Relaxed surfaces of GdTaN2O (Pna21)

Miller indices refer to the conventional cell with roughly a = 5.7 Å, b = 5.5 Å, c = 7.9 Å. A slab's termination, or an adsorbate's site, needn't be the most stable one. Unless it was free, the lattice is the bulk crystal's, which may come from another functional.

A (010) slab (8 Gd, 16 N, 8 O and 8 Ta atoms), relaxed in r2SCAN:
40
Lattice="5.6859 0 0 0 7.9741 0 0 0 25.8735" pbc="T T F"
O 4.746 0.065 7.907
N 4.856 3.922 7.965
N 2.611 5.963 8.234
Gd 0.275 5.983 8.472
Ta 3.187 4.028 8.718
Gd 0.207 1.937 8.772
N 2.619 2.016 8.815
Ta 3.057 7.885 8.839
N 1.108 7.711 9.88
O 1.045 4.451 9.979
O 3.728 4.239 10.55
N 3.834 7.687 10.534
N 5.416 2.035 10.982
Ta 5.681 7.915 11.445
Gd 3.07 1.975 11.528
Gd 2.488 5.951 11.512
Ta 0.038 3.909 11.621
N 0.045 6.022 12.061
O 1.578 0.5 12.663
N 1.607 3.585 12.675
O 4.421 0.499 13.207
N 4.45 3.587 13.195
N 2.886 6.023 13.809
Ta 2.88 3.91 14.249
Gd 0.227 1.975 14.341
Gd 5.331 5.951 14.357
Ta 2.838 7.915 14.425
N 2.573 2.035 14.888
O 0.885 4.24 15.32
N 0.99 7.688 15.336
O 3.887 4.451 15.891
N 3.951 7.711 15.99
Ta 0.213 7.885 17.03
Gd 3.05 1.937 17.098
N 5.461 2.016 17.055
Ta 0.343 4.028 17.152
Gd 3.118 5.983 17.398
N 5.453 5.963 17.636
N 2.012 3.921 17.906
O 1.903 0.065 17.962

A (001) slab (8 Gd, 16 N, 8 O and 8 Ta atoms), relaxed in r2SCAN with the first 14 atoms held:
40
Lattice="5.5378 0 0 0 5.6859 0 0 0 29.781" pbc="T T F"
N 3.86 1.724 13.351
N 4.446 4.567 13.351
Ta 2.848 0.059 13.619
Ta 5.459 2.902 13.619
O 1.093 1.1 14.117
O 1.675 3.943 14.117
N 3.27 0.162 15.719
Gd 2.754 2.554 15.664
N 5.036 3.005 15.719
Gd 0.014 5.397 15.664
N 1.091 1.118 17.338
N 1.678 3.961 17.338
Ta 0.079 2.783 17.606
Ta 2.69 5.626 17.606
N 3.238 0.219 7.72
N 5.069 3.062 7.72
Gd 2.943 2.478 7.878
Gd 5.363 5.321 7.878
N 1.029 1.05 9.371
N 1.74 3.893 9.371
Ta 0.12 2.729 9.618
Ta 2.649 5.572 9.618
O 3.795 1.875 10.009
O 4.511 4.718 10.009
Gd 0.006 0.28 11.722
N 0.481 2.679 11.686
Gd 2.762 3.123 11.722
N 2.287 5.522 11.686
O 3.843 1.78 18.048
O 4.463 4.623 18.047
N 0.458 2.745 19.657
N 2.311 5.587 19.657
Gd 5.459 0.234 19.799
Gd 2.847 3.077 19.799
N 4.004 1.558 21.309
N 4.303 4.402 21.31
Ta 2.731 0.083 21.495
Ta 0.039 2.926 21.495
O 1.13 1.135 21.908
O 1.639 3.977 21.909

A (100) slab (8 Gd, 16 N, 8 O and 8 Ta atoms), relaxed in r2SCAN:
40
Lattice="5.5378 0 0 0 7.9741 0 0 0 26.1457" pbc="T T F"
N 3.647 4.121 7.89
O 3.704 7.835 8.009
N 0.461 6.021 8.461
Gd 2.897 2.023 8.62
N 5.286 1.99 8.82
Ta 5.268 4.087 8.783
Ta 5.395 7.853 8.929
Gd 2.653 5.943 8.987
N 1.676 0.313 9.892
O 1.748 3.61 9.96
N 4.529 4.335 10.552
O 4.557 7.565 10.611
Gd 0.106 2.08 11.311
N 2.329 5.961 11.47
Ta 2.621 0.037 11.555
Ta 2.862 4.044 11.64
N 3.333 1.96 11.731
Gd 0.039 5.946 12.06
N 1.123 0.348 12.761
O 1.14 3.591 12.751
N 3.892 4.335 13.385
O 3.909 7.578 13.395
Gd 2.808 1.959 14.086
N 0.564 5.947 14.415
Ta 0.094 0.057 14.506
Ta 5.39 4.024 14.59
N 5.098 1.974 14.676
Gd 2.875 6.067 14.835
O 1.788 3.578 15.535
N 1.76 0.348 15.593
O 4.517 7.597 16.186
N 4.445 4.3 16.254
Gd 5.422 1.956 17.158
Ta 2.626 3.866 17.216
N 2.517 5.977 17.326
Ta 2.499 0.1 17.363
Gd 0.128 6.01 17.526
N 3.23 2.034 17.684
O 0.935 3.848 18.137
N 0.878 0.134 18.256

A (013) slab (20 Gd, 40 N, 20 O and 20 Ta atoms), relaxed in r2SCAN with the first 40 atoms held:
100
Lattice="5.6859 0 0 0 18.428 0 0 0 27.8961" pbc="T T F"
Ta 5.626 2.535 11.81
Ta 2.902 11.749 11.81
Gd 0.289 5.858 12.483
Gd 2.554 15.072 12.483
O 1.743 1.694 12.765
N 2.681 5.417 12.755
O 1.1 10.908 12.765
N 0.162 14.631 12.755
O 4.586 1.169 13.017
O 3.943 10.383 13.017
Ta 0.059 9.111 13.076
Ta 2.783 18.325 13.076
N 1.724 8.082 13.272
N 1.118 17.296 13.272
N 5.524 3.825 13.52
N 4.567 7.553 13.526
N 3.005 13.039 13.52
N 3.961 16.767 13.526
Gd 3.131 3.336 13.693
Gd 5.397 12.55 13.693
Ta 2.902 6.757 14.206
Ta 5.626 15.971 14.206
Gd 0.289 0.866 14.879
Gd 2.554 10.08 14.879
N 2.681 0.424 15.152
O 1.1 5.915 15.162
N 0.162 9.638 15.152
O 1.743 15.129 15.162
O 3.943 5.39 15.413
O 4.586 14.604 15.413
Ta 0.059 4.118 15.472
Ta 2.783 13.332 15.472
N 1.724 3.089 15.668
N 1.118 12.303 15.668
N 4.567 2.561 15.922
N 3.005 8.046 15.916
N 3.961 11.775 15.922
N 5.524 17.26 15.916
Gd 5.397 7.557 16.089
Gd 3.131 16.771 16.089
O 5.443 2.271 7.726
O 3.085 11.485 7.726
Gd 2.463 6.445 7.892
Gd 0.38 15.659 7.892
N 0.233 6.209 7.959
N 2.61 15.423 7.959
N 0.926 9.147 8.446
N 1.917 18.361 8.446
Ta 0.146 0.617 8.523
Ta 2.697 9.831 8.523
N 3.795 8.24 8.597
N 4.734 17.454 8.597
N 3.069 4.561 8.733
N 5.46 13.775 8.733
Gd 5.347 4.193 8.864
Gd 3.181 13.407 8.864
Ta 5.541 7.612 9.216
Ta 2.988 16.826 9.216
O 1.807 6.655 10.228
O 1.036 15.869 10.228
Gd 2.586 1.568 10.263
Gd 0.257 10.782 10.263
N 0.178 1.077 10.379
N 2.665 10.291 10.379
Ta 2.78 4.847 10.644
O 4.597 6.213 10.574
Ta 0.063 14.061 10.644
O 3.931 15.427 10.574
N 1.121 3.798 10.819
N 1.721 13.012 10.819
N 3.987 3.299 11.101
N 5.482 8.794 11.083
N 4.542 12.513 11.101
N 3.047 18.008 11.083
Gd 3.181 8.147 11.369
Gd 5.348 17.361 11.369
Ta 2.891 1.808 16.858
Ta 5.637 11.022 16.858
Gd 2.613 5.106 17.267
Gd 0.23 14.32 17.267
N 0.122 4.761 17.451
N 2.721 13.975 17.451
O 1.041 0.946 17.588
O 1.802 10.16 17.588
O 4.085 0.453 17.829
Ta 2.807 8.406 17.761
O 4.443 9.667 17.829
Ta 0.036 17.62 17.761
N 3.082 3.133 18.241
N 5.447 12.347 18.241
N 4.048 6.891 18.253
N 1.324 7.188 18.256
N 4.481 16.105 18.253
N 1.519 16.402 18.256
Gd 5.323 2.798 18.567
Gd 3.205 12.012 18.567
Ta 5.596 5.972 18.89
Ta 2.933 15.186 18.89
O 5.526 4.515 20.076
O 3.003 13.729 20.076
